Relaxed surfaces of BaPbB2O6 (R-3)

Miller indices refer to the conventional cell with roughly a = 5.2 Å, c = 18.5 Å. A slab's termination, or an adsorbate's site, needn't be the most stable one. Unless it was free, the lattice is the bulk crystal's, which may come from another functional.

A (10-14) slab with OH added as an adsorbate (6 B, 3 Ba, 1 H, 19 O and 3 Pb atoms, net moment 1 μB), relaxed in r2SCAN with the first 19 atoms held:
32
Lattice="5.112 0 0 0 8.4625 0 0 0 24.3053" pbc="T T F"
O 0.989 4.663 7.045
O 4.833 0.306 7.168
B 0.116 1.489 7.613
O 1.526 1.722 7.629
Ba 2.469 7.664 7.625
O 3.856 5.262 7.729
Pb 2.595 3.535 7.925
B 0.119 5.269 7.926
O 4.446 2.463 8.257
O 0.669 6.049 8.915
O 2.101 3.658 9.995
O 3.389 7.67 10.167
O 1.173 8.324 10.774
Ba 0 2.286 10.903
B 2.576 4.64 10.852
Pb 0 6.518 10.903
O 3.939 4.711 11.031
B 2.536 8.395 10.954
O 1.723 5.365 11.639
O 3.032 0.856 11.863
O 4.486 6.85 12.921
O 1.028 2.613 13.329
B 5.039 7.687 13.859
Pb 2.503 1.065 13.976
Ba 2.793 5.186 14.047
O 1.306 7.746 13.973
O 3.835 2.675 14.299
B 0.175 2.752 14.526
O 4.186 8.312 14.737
O 0.46 4.143 14.825
O 0.748 1.808 15.533
H 0.151 1.032 15.584

A (10-14) slab with OH added as an adsorbate (6 B, 3 Ba, 1 H, 19 O and 3 Pb atoms, net moment 1 μB), relaxed in r2SCAN with the first 19 atoms held:
32
Lattice="5.112 0 0 0 8.4625 0 0 0 24.3053" pbc="T T F"
O 0.989 4.663 7.045
O 4.833 0.306 7.168
B 0.116 1.489 7.613
O 1.526 1.722 7.629
Ba 2.469 7.664 7.625
O 3.856 5.262 7.729
Pb 2.595 3.535 7.925
B 0.119 5.269 7.926
O 4.446 2.463 8.257
O 0.669 6.049 8.915
O 2.101 3.658 9.995
O 3.389 7.67 10.167
O 1.173 8.324 10.774
Ba 0 2.286 10.903
B 2.576 4.64 10.852
Pb 0 6.518 10.903
O 3.939 4.711 11.031
B 2.536 8.395 10.954
O 1.723 5.365 11.639
O 3.045 0.876 11.831
O 4.594 6.854 12.979
O 1.224 2.672 13.348
O 3.963 2.923 13.659
B 0.178 7.781 13.742
O 1.552 7.683 13.818
Pb 2.715 1.061 13.972
B 0.142 3.156 14.009
Ba 2.707 5.298 14.042
O 4.638 0.264 14.466
O 0.341 4.138 14.932
O 2.261 1.551 15.932
H 1.332 1.305 16.041

A (10-14) slab with OH added as an adsorbate (6 B, 3 Ba, 1 H, 19 O and 3 Pb atoms, net moment 1 μB), relaxed in r2SCAN with the first 19 atoms held:
32
Lattice="5.112 0 0 0 8.4625 0 0 0 24.3053" pbc="T T F"
O 0.989 4.663 7.045
O 4.833 0.306 7.168
B 0.116 1.489 7.613
O 1.526 1.722 7.629
Ba 2.469 7.664 7.625
O 3.856 5.262 7.729
Pb 2.595 3.535 7.925
B 0.119 5.269 7.926
O 4.446 2.463 8.257
O 0.669 6.049 8.915
O 2.101 3.658 9.995
O 3.389 7.67 10.167
O 1.173 8.324 10.774
Ba 0 2.286 10.903
B 2.576 4.64 10.852
Pb 0 6.518 10.903
O 3.939 4.711 11.031
B 2.536 8.395 10.954
O 1.723 5.365 11.639
O 3.026 0.946 11.761
O 4.464 6.963 12.907
O 1.136 2.281 13.512
Pb 2.756 0.837 13.846
O 1.488 7.633 14.025
O 3.939 2.77 14.084
Ba 2.624 5.216 14.098
B 0.025 7.416 14.108
B 0.144 2.644 14.404
O 4.488 0.115 14.73
O 5.017 6.198 15.062
O 0.697 3.13 15.554
H 0.031 6.507 15.965

A (10-14) slab with OH added as an adsorbate (6 B, 3 Ba, 1 H, 19 O and 3 Pb atoms, net moment 1 μB), relaxed in r2SCAN with the first 19 atoms held:
32
Lattice="5.112 0 0 0 8.4625 0 0 0 24.3053" pbc="T T F"
O 0.989 4.663 7.045
O 4.833 0.306 7.168
B 0.116 1.489 7.613
O 1.526 1.722 7.629
Ba 2.469 7.664 7.625
O 3.856 5.262 7.729
Pb 2.595 3.535 7.925
B 0.119 5.269 7.926
O 4.446 2.463 8.257
O 0.669 6.049 8.915
O 2.101 3.658 9.995
O 3.389 7.67 10.167
O 1.173 8.324 10.774
Ba 0 2.286 10.903
B 2.576 4.64 10.852
Pb 0 6.518 10.903
O 3.939 4.711 11.031
B 2.536 8.395 10.954
O 1.723 5.365 11.639
O 3.044 0.876 11.813
O 4.61 6.843 13.019
O 1.366 2.818 13.379
O 4.107 2.982 13.689
B 0.238 7.722 13.797
O 1.593 7.54 13.908
Pb 2.764 1.047 13.964
Ba 2.747 5.206 13.988
B 0.254 3.081 14.088
O 4.786 0.274 14.51
O 0.617 3.715 15.347
O 4.582 4.177 16.128
H 4.381 3.383 16.639

A (10-14) slab (6 B, 3 Ba, 18 O and 3 Pb atoms), relaxed in r2SCAN with the first 19 atoms held:
30
Lattice="5.112 0 0 0 8.4625 0 0 0 24.3053" pbc="T T F"
O 0.989 4.663 7.045
O 4.833 0.306 7.168
B 0.116 1.489 7.613
O 1.526 1.722 7.629
Ba 2.469 7.664 7.625
O 3.856 5.262 7.729
Pb 2.595 3.535 7.925
B 0.119 5.269 7.926
O 4.446 2.463 8.257
O 0.669 6.049 8.915
O 2.101 3.658 9.995
O 3.389 7.67 10.167
O 1.173 8.324 10.774
Ba 0 2.286 10.903
B 2.576 4.64 10.852
Pb 0 6.518 10.903
O 3.939 4.711 11.031
B 2.536 8.395 10.954
O 1.723 5.365 11.639
O 3.012 0.914 11.81
O 4.447 6.983 12.893
O 0.676 2.112 13.546
Pb 2.523 1.036 13.881
B 4.999 7.764 13.881
O 1.261 7.771 14.078
O 3.595 2.849 14.176
B 5.003 3.082 14.194
Ba 2.648 5.366 14.181
O 0.287 4.265 14.642
O 4.131 8.375 14.761

A (10-14) slab with OH added as an adsorbate (6 B, 3 Ba, 1 H, 19 O and 3 Pb atoms, net moment 1 μB), relaxed in HSE06+D4 with the first 19 atoms held:
32
Lattice="5.112 0 0 0 8.4625 0 0 0 24.3053" pbc="T T F"
O 0.989 4.663 7.045
O 4.833 0.306 7.168
B 0.116 1.489 7.613
O 1.526 1.722 7.629
Ba 2.469 7.664 7.625
O 3.856 5.262 7.729
Pb 2.595 3.535 7.925
B 0.119 5.269 7.926
O 4.446 2.463 8.257
O 0.669 6.049 8.915
O 2.101 3.658 9.995
O 3.389 7.67 10.167
O 1.173 8.324 10.774
Ba 0 2.286 10.903
B 2.576 4.64 10.852
Pb 0 6.518 10.903
O 3.939 4.711 11.031
B 2.536 8.395 10.954
O 1.723 5.365 11.639
O 3.05 0.875 11.821
O 4.639 6.82 12.97
O 1.219 2.636 13.315
O 3.964 2.955 13.667
B 0.197 7.788 13.711
O 1.568 7.711 13.804
Pb 2.725 1.084 13.93
B 0.151 3.096 13.998
Ba 2.703 5.321 13.985
O 4.632 0.276 14.392
O 0.401 4.004 15.005
O 2.29 1.52 15.885
H 1.368 1.268 16.01

A (10-14) slab (6 B, 3 Ba, 18 O and 3 Pb atoms), relaxed in HSE06+D4 with the first 19 atoms held:
30
Lattice="5.112 0 0 0 8.4625 0 0 0 24.3053" pbc="T T F"
O 0.989 4.663 7.045
O 4.833 0.306 7.168
B 0.116 1.489 7.613
O 1.526 1.722 7.629
Ba 2.469 7.664 7.625
O 3.856 5.262 7.729
Pb 2.595 3.535 7.925
B 0.119 5.269 7.926
O 4.446 2.463 8.257
O 0.669 6.049 8.915
O 2.101 3.658 9.995
O 3.389 7.67 10.167
O 1.173 8.324 10.774
Ba 0 2.286 10.903
B 2.576 4.64 10.852
Pb 0 6.518 10.903
O 3.939 4.711 11.031
B 2.536 8.395 10.954
O 1.723 5.365 11.639
O 3.014 0.915 11.799
O 4.477 6.978 12.877
O 0.699 2.136 13.52
Pb 2.519 1.065 13.842
B 5.002 7.794 13.848
O 3.597 2.854 14.11
O 1.261 7.826 14.061
B 5.003 3.095 14.161
Ba 2.63 5.38 14.16
O 0.286 4.267 14.623
O 4.113 8.417 14.694

A (10-14) slab with OH added as an adsorbate (6 B, 3 Ba, 1 H, 19 O and 3 Pb atoms, net moment 1 μB), relaxed in HSE06+D4 with the first 19 atoms held:
32
Lattice="5.112 0 0 0 8.4625 0 0 0 24.3053" pbc="T T F"
O 0.989 4.663 7.045
O 4.833 0.306 7.168
B 0.116 1.489 7.613
O 1.526 1.722 7.629
Ba 2.469 7.664 7.625
O 3.856 5.262 7.729
Pb 2.595 3.535 7.925
B 0.119 5.269 7.926
O 4.446 2.463 8.257
O 0.669 6.049 8.915
O 2.101 3.658 9.995
O 3.389 7.67 10.167
O 1.173 8.324 10.774
Ba 0 2.286 10.903
B 2.576 4.64 10.852
Pb 0 6.518 10.903
O 3.939 4.711 11.031
B 2.536 8.395 10.954
O 1.723 5.365 11.639
O 3.037 0.859 11.848
O 4.52 6.839 12.908
O 1.027 2.59 13.297
B 5.044 7.714 13.826
Pb 2.498 1.091 13.923
O 1.308 7.798 13.947
Ba 2.807 5.193 14.003
O 3.83 2.679 14.237
B 0.167 2.741 14.476
O 4.173 8.35 14.671
O 0.463 4.14 14.784
H 0.13 1.039 15.525
O 0.723 1.815 15.492
